Relaxed structures: Pm-3n Nb3Pt(100) on Fd-3m ZnAl2S4(100)

2 cells of Nb3Pt(100) on 1 of ZnAl2S4(100), with [01-1] along [011]; the film is strained by −3.3% and −3.3% in the plane and +2.8% along its normal. The learned potential PET-MAD placed the film on the substrate, for up to three pairs of terminations. DFT then relaxed up to 6 Å on each side of the interface, with the rest of the substrate held and the rest of the film rigid, and the same atoms of each slab alone.

The interface (16 Al, 30 Nb, 10 Pt, 32 S and 8 Zn atoms), relaxed in r2SCAN+rVV10:
96
Lattice="7.0583 0 0 0 7.0583 0 0 0 46.08" pbc="T T F"
S 6.508 1.681 6.727
S 4.134 5.443 7.167
Al 5.408 0.062 7.605
Zn 6.99 2.797 8.583
S 1.976 0.064 9.421
Al 3.59 5.366 9.427
S 1.865 3.522 9.671
S 5.11 3.474 9.816
S 5.212 0.098 9.856
Al 3.441 1.74 10.018
Zn 0.277 0.055 10.959
S 3.499 5.2 12.033
Al 1.733 3.616 12.19
Al 5.269 3.596 12.195
S 0.013 1.943 12.296
S 3.484 1.966 12.273
S 7.054 5.215 12.279
Zn 3.529 0 13.45
S 1.635 3.529 14.607
S 5.423 3.529 14.607
Al 0 1.765 14.698
Al 0 5.294 14.698
S 1.635 0 14.79
S 5.423 0 14.79
Zn 3.529 3.529 15.946
S 0 1.635 17.102
S 0 5.423 17.102
Al 1.765 0 17.194
Al 5.294 0 17.194
S 3.529 1.635 17.286
S 3.529 5.423 17.286
Zn 0 3.529 18.442
S 1.894 0 19.597
S 5.164 0 19.597
Al 3.529 1.765 19.689
Al 3.529 5.294 19.689
S 1.894 3.529 19.781
S 5.164 3.529 19.781
Zn 0 0 20.937
S 3.528 1.887 22.103
S 3.524 5.175 22.122
S 0.004 1.902 22.243
Al 1.787 3.516 22.194
Al 5.263 3.537 22.222
S 0.013 5.137 22.218
Zn 3.543 0.024 23.494
Al 7.028 1.788 24.581
S 5.375 3.534 24.634
Al 7.051 5.236 24.551
S 1.604 3.459 24.713
S 5.497 0.022 24.796
S 1.635 7 24.805
Zn 4.329 4.39 26.751
S 3.514 1.733 26.877
S 7.009 5.238 26.945
Al 2.567 6.253 26.886
Nb 5.301 0.051 27.399
Nb 1.714 3.4 27.385
Pt 7.028 1.744 28.592
Nb 2.562 0.934 29.088
Nb 4.437 2.571 29.073
Nb 6.18 4.331 29.103
Pt 3.505 5.269 29.098
Nb 0.79 6.21 29.094
Nb 1.709 3.513 30.211
Nb 5.268 7.051 30.24
Nb 0.843 0.871 31.62
Nb 6.163 2.611 31.598
Nb 4.379 4.381 31.628
Nb 2.61 6.159 31.611
Pt 3.501 1.749 31.666
Pt 7.022 5.271 31.675
Nb 1.735 3.517 32.956
Nb 5.25 7.035 32.961
Nb 2.615 0.867 34.27
Pt 7.024 1.746 34.271
Nb 4.372 2.622 34.269
Nb 6.144 4.396 34.27
Pt 3.494 5.276 34.271
Nb 0.843 6.151 34.269
Nb 1.728 3.509 35.617
Nb 5.257 7.038 35.617
Nb 0.843 0.86 36.87
Pt 3.494 1.745 36.853
Nb 6.141 2.623 36.868
Nb 4.372 4.389 36.87
Pt 7.023 5.274 36.853
Nb 2.611 6.152 36.868
Nb 1.724 3.503 38.337
Nb 5.253 7.032 38.337
Nb 2.638 0.894 39.416
Pt 7.018 1.74 39.379
Nb 4.348 2.601 39.415
Nb 6.167 4.423 39.416
Pt 3.488 5.269 39.379
Nb 0.819 6.13 39.415

The strained slab of Pm-3n Nb3Pt(100) alone (30 Nb and 10 Pt atoms), relaxed in r2SCAN+rVV10:
40
Lattice="7.0583 0 0 0 7.0583 0 0 0 25.6" pbc="T T F"
Nb 1.749 3.473 6.955
Nb 5.278 7.002 6.955
Pt 7.045 1.708 8.021
Pt 3.516 5.237 8.021
Nb 2.668 0.863 8.242
Nb 4.369 2.563 8.243
Nb 6.197 4.392 8.244
Nb 0.84 6.092 8.245
Nb 1.754 3.472 9.448
Nb 5.284 7 9.448
Nb 0.866 0.836 10.787
Pt 3.522 1.71 10.831
Nb 6.174 2.586 10.764
Nb 4.395 4.365 10.788
Pt 7.051 5.239 10.835
Nb 2.645 6.116 10.764
Nb 1.754 3.477 12.118
Nb 5.281 7.008 12.118
Nb 2.638 0.835 13.437
Pt 7.047 1.714 13.438
Nb 4.396 2.59 13.436
Nb 6.167 4.364 13.437
Pt 3.518 5.243 13.438
Nb 0.867 6.119 13.436
Nb 1.751 3.476 14.784
Nb 5.28 7.005 14.784
Nb 0.867 0.827 16.037
Pt 3.517 1.712 16.02
Nb 6.164 2.59 16.035
Nb 4.396 4.356 16.037
Pt 7.046 5.241 16.02
Nb 2.635 6.119 16.035
Nb 1.748 3.47 17.504
Nb 5.277 6.999 17.504
Pt 7.041 1.707 18.545
Pt 3.512 5.236 18.545
Nb 2.662 0.861 18.583
Nb 4.372 2.568 18.581
Nb 6.191 4.391 18.583
Nb 0.843 6.097 18.581

The interface (16 Al, 30 Nb, 10 Pt, 32 S and 8 Zn atoms), relaxed in r2SCAN+rVV10:
96
Lattice="7.0583 0 0 0 7.0583 0 0 0 48" pbc="T T F"
S 6.508 1.681 7.134
S 4.134 5.443 7.575
Al 5.408 0.062 8.012
Zn 6.99 2.797 8.99
S 1.976 0.064 9.829
Al 3.59 5.366 9.834
S 1.865 3.522 10.078
S 5.11 3.474 10.223
S 5.212 0.098 10.263
Al 3.441 1.74 10.425
Zn 0.277 0.055 11.366
S 3.499 5.2 12.44
Al 1.733 3.616 12.597
Al 5.269 3.596 12.602
S 0.013 1.943 12.703
S 3.484 1.966 12.68
S 7.054 5.215 12.686
Zn 3.529 0 13.858
S 1.635 3.529 15.014
S 5.423 3.529 15.014
Al 0 1.765 15.105
Al 0 5.294 15.105
S 1.635 0 15.197
S 5.423 0 15.197
Zn 3.529 3.529 16.353
S 0 1.635 17.509
S 0 5.423 17.509
Al 1.765 0 17.601
Al 5.294 0 17.601
S 3.529 1.635 17.693
S 3.529 5.423 17.693
Zn 0 3.529 18.849
S 1.894 0 20.005
S 5.164 0 20.005
Al 3.529 1.765 20.096
Al 3.529 5.294 20.096
S 1.894 3.529 20.188
S 5.164 3.529 20.188
Zn 0 0 21.344
S 3.533 1.875 22.517
S 3.53 5.207 22.538
S 0.016 1.924 22.611
Al 1.814 3.536 22.629
Al 5.248 3.547 22.612
S 0.02 5.145 22.613
Zn 3.625 0.038 23.976
Al 7.053 1.747 24.898
Al 7.057 5.28 24.934
S 1.666 3.508 25.033
S 5.389 3.543 25.039
S 5.553 0.006 25.21
S 1.646 7.025 25.361
Zn 3.699 4.002 26.798
S 3.626 1.564 27.156
S 0.009 5.01 27.273
Al 1.855 6.854 27.784
Pt 3.505 5.15 29.113
Nb 4.529 0.69 29.212
Nb 2.777 2.445 29.259
Nb 0.912 4.125 29.278
Nb 6.182 5.873 29.311
Pt 0.165 1.432 29.441
Nb 5.343 3.317 30.478
Nb 1.861 6.774 30.561
Pt 3.594 1.504 31.831
Nb 2.736 4.162 31.806
Nb 4.484 5.925 31.812
Nb 6.233 0.642 31.906
Nb 0.96 2.415 31.91
Pt 0.086 5.061 31.877
Nb 5.363 3.283 33.177
Nb 1.841 6.818 33.195
Nb 4.484 0.641 34.494
Pt 0.076 1.525 34.492
Nb 2.73 2.399 34.492
Nb 0.955 4.171 34.494
Pt 3.605 5.054 34.492
Nb 6.259 5.928 34.492
Nb 5.369 3.285 35.781
Nb 1.84 6.815 35.781
Nb 6.257 0.646 37.146
Pt 3.606 1.524 37.074
Nb 2.728 4.175 37.146
Pt 0.077 5.053 37.074
Nb 0.952 2.4 37.15
Nb 4.481 5.929 37.15
Nb 5.371 3.284 38.429
Nb 1.842 6.813 38.429
Nb 4.463 0.654 39.673
Nb 2.743 2.376 39.672
Nb 0.934 4.184 39.673
Nb 6.272 5.905 39.672
Pt 0.075 1.515 39.778
Pt 3.604 5.044 39.778
Nb 5.366 3.275 40.916
Nb 1.837 6.804 40.916

The strained slab of Pm-3n Nb3Pt(100) alone (30 Nb and 10 Pt atoms), relaxed in r2SCAN+rVV10:
40
Lattice="7.0583 0 0 0 7.0583 0 0 0 25.6" pbc="T T F"
Nb 4.491 0.681 6.988
Nb 2.768 2.405 6.99
Nb 0.962 4.21 6.988
Nb 6.297 5.934 6.99
Pt 0.101 1.543 7.069
Pt 3.63 5.072 7.069
Nb 5.394 3.307 8.046
Nb 1.865 6.836 8.046
Pt 3.63 1.541 9.509
Pt 0.101 5.07 9.509
Nb 6.272 0.655 9.585
Nb 0.989 2.43 9.585
Nb 2.743 4.184 9.585
Nb 4.518 5.959 9.585
Nb 5.392 3.307 10.804
Nb 1.863 6.836 10.804
Nb 4.508 0.662 12.168
Pt 0.1 1.546 12.166
Nb 2.754 2.42 12.167
Nb 0.979 4.192 12.168
Pt 3.629 5.075 12.166
Nb 6.283 5.949 12.167
Nb 5.393 3.306 13.455
Nb 1.864 6.835 13.455
Pt 3.63 1.545 14.748
Pt 0.101 5.074 14.748
Nb 6.281 0.666 14.821
Nb 0.976 2.421 14.824
Nb 2.752 4.196 14.821
Nb 4.505 5.95 14.824
Nb 5.395 3.304 16.104
Nb 1.866 6.834 16.104
Nb 4.487 0.675 17.347
Nb 2.767 2.397 17.346
Nb 0.958 4.205 17.347
Nb 6.296 5.926 17.346
Pt 0.099 1.536 17.453
Pt 3.628 5.065 17.453
Nb 5.39 3.296 18.59
Nb 1.861 6.825 18.59
